Relaxed surfaces of W3O8 (Cmmm)

Miller indices refer to the conventional cell with roughly a = 6.4 Å, b = 10.5 Å, c = 3.8 Å. A slab's termination, or an adsorbate's site, needn't be the most stable one. Unless it was free, the lattice is the bulk crystal's, which may come from another functional.

A (100) slab (24 O and 9 W atoms, net moment 3.4 μB), relaxed in r2SCAN:
33
Lattice="3.7804 0 0 0 10.4603 0 0 0 23.4644" pbc="T T F"
O 0 1.98 7.402
O 0 8.481 7.402
O 0 5.23 8.143
O 1.89 0 8.26
W 0 0 8.443
W 0 3.323 8.597
W 0 7.137 8.597
O 1.89 3.4 8.663
O 1.89 7.061 8.663
O 0 1.485 9.713
O 0 8.975 9.713
O 0 3.617 10.558
O 0 6.844 10.558
O 0 0 11.732
W 0 1.879 11.732
O 1.89 1.941 11.732
W 0 5.23 11.732
O 1.89 5.23 11.732
O 1.89 8.519 11.732
W 0 8.582 11.732
O 0 3.617 12.907
O 0 6.844 12.907
O 0 1.485 13.751
O 0 8.975 13.751
O 1.89 3.4 14.801
O 1.89 7.061 14.801
W 0 3.323 14.867
W 0 7.137 14.867
W 0 0 15.022
O 1.89 0 15.204
O 0 5.23 15.321
O 0 1.98 16.063
O 0 8.481 16.063

A (100) slab with F added as an adsorbate (1 F, 48 O and 18 W atoms, net moment 6.3 μB), relaxed in r2SCAN with the first 40 atoms held:
67
Lattice="7.5609 0 0 0 10.4603 0 0 0 23.4644" pbc="T T F"
O 0 1.98 6.152
O 3.78 1.98 6.152
O 0 8.481 6.152
O 3.78 8.481 6.152
O 0 5.23 6.893
O 3.78 5.23 6.893
O 1.89 0 7.01
O 5.671 0 7.01
W 0 0 7.193
W 3.78 0 7.193
W 0 3.323 7.347
W 3.78 3.323 7.347
W 0 7.137 7.347
W 3.78 7.137 7.347
O 1.89 3.4 7.413
O 5.671 3.4 7.413
O 1.89 7.061 7.413
O 5.671 7.061 7.413
O 0 1.485 8.463
O 3.78 1.485 8.463
O 0 8.975 8.463
O 3.78 8.975 8.463
O 0 3.617 9.308
O 3.78 3.617 9.308
O 0 6.844 9.308
O 3.78 6.844 9.308
O 0 0 10.482
O 3.78 0 10.482
W 0 1.879 10.482
O 1.89 1.941 10.482
W 3.78 1.879 10.482
O 5.671 1.941 10.482
W 0 5.23 10.482
O 1.89 5.23 10.482
W 3.78 5.23 10.482
O 5.671 5.23 10.482
O 1.89 8.519 10.482
O 5.671 8.519 10.482
W 0 8.582 10.482
W 3.78 8.582 10.482
O 0 3.585 11.633
O 3.78 3.616 11.644
O 0 6.91 11.628
O 3.78 6.856 11.639
O 0 1.426 12.525
O 3.78 1.488 12.497
O 3.78 8.979 12.511
O 0 9.065 12.842
O 1.886 3.392 13.51
O 5.675 3.392 13.51
O 1.896 7.007 13.52
O 5.664 7.007 13.52
W 0 3.305 13.583
W 3.78 3.34 13.616
W 3.78 7.136 13.609
W 3.78 0.013 13.752
W 0 6.971 13.755
W 0 0.109 13.924
O 1.919 0.068 13.98
O 5.642 0.068 13.98
O 0 5.122 14.104
O 3.78 5.224 14.073
O 0 2.037 14.842
O 3.78 2.033 14.826
O 3.78 8.455 14.813
O 0 7.655 15.301
F 0 10.153 15.709

A (100) slab (48 O and 18 W atoms, net moment 7.9 μB), relaxed in r2SCAN with the first 40 atoms held:
66
Lattice="7.5609 0 0 0 10.4603 0 0 0 23.4644" pbc="T T F"
O 0 1.98 6.152
O 3.78 1.98 6.152
O 0 8.481 6.152
O 3.78 8.481 6.152
O 0 5.23 6.893
O 3.78 5.23 6.893
O 1.89 0 7.01
O 5.671 0 7.01
W 0 0 7.193
W 3.78 0 7.193
W 0 3.323 7.347
W 3.78 3.323 7.347
W 0 7.137 7.347
W 3.78 7.137 7.347
O 1.89 3.4 7.413
O 5.671 3.4 7.413
O 1.89 7.061 7.413
O 5.671 7.061 7.413
O 0 1.485 8.463
O 3.78 1.485 8.463
O 0 8.975 8.463
O 3.78 8.975 8.463
O 0 3.617 9.308
O 3.78 3.617 9.308
O 0 6.844 9.308
O 3.78 6.844 9.308
O 0 0 10.482
O 3.78 0 10.482
W 0 1.879 10.482
O 1.89 1.941 10.482
W 3.78 1.879 10.482
O 5.671 1.941 10.482
W 0 5.23 10.482
O 1.89 5.23 10.482
W 3.78 5.23 10.482
O 5.671 5.23 10.482
O 1.89 8.519 10.482
O 5.671 8.519 10.482
W 0 8.582 10.482
W 3.78 8.582 10.482
O 0 3.617 11.655
O 3.78 3.617 11.655
O 0 6.845 11.655
O 3.78 6.844 11.655
O 0 1.486 12.499
O 3.78 1.486 12.499
O 0 8.974 12.499
O 3.78 8.974 12.499
W 0 3.323 13.617
W 3.78 3.324 13.616
O 1.89 3.4 13.55
O 5.671 3.4 13.55
W 0 7.138 13.616
O 1.89 7.059 13.551
W 3.78 7.138 13.616
O 5.671 7.059 13.551
W 0 -0.001 13.772
W 3.78 0.002 13.771
O 1.89 10.459 13.954
O 5.671 10.459 13.954
O 0 5.229 14.07
O 3.78 5.229 14.069
O 0 1.978 14.811
O 3.78 1.978 14.811
O 0 8.483 14.811
O 3.78 8.482 14.811
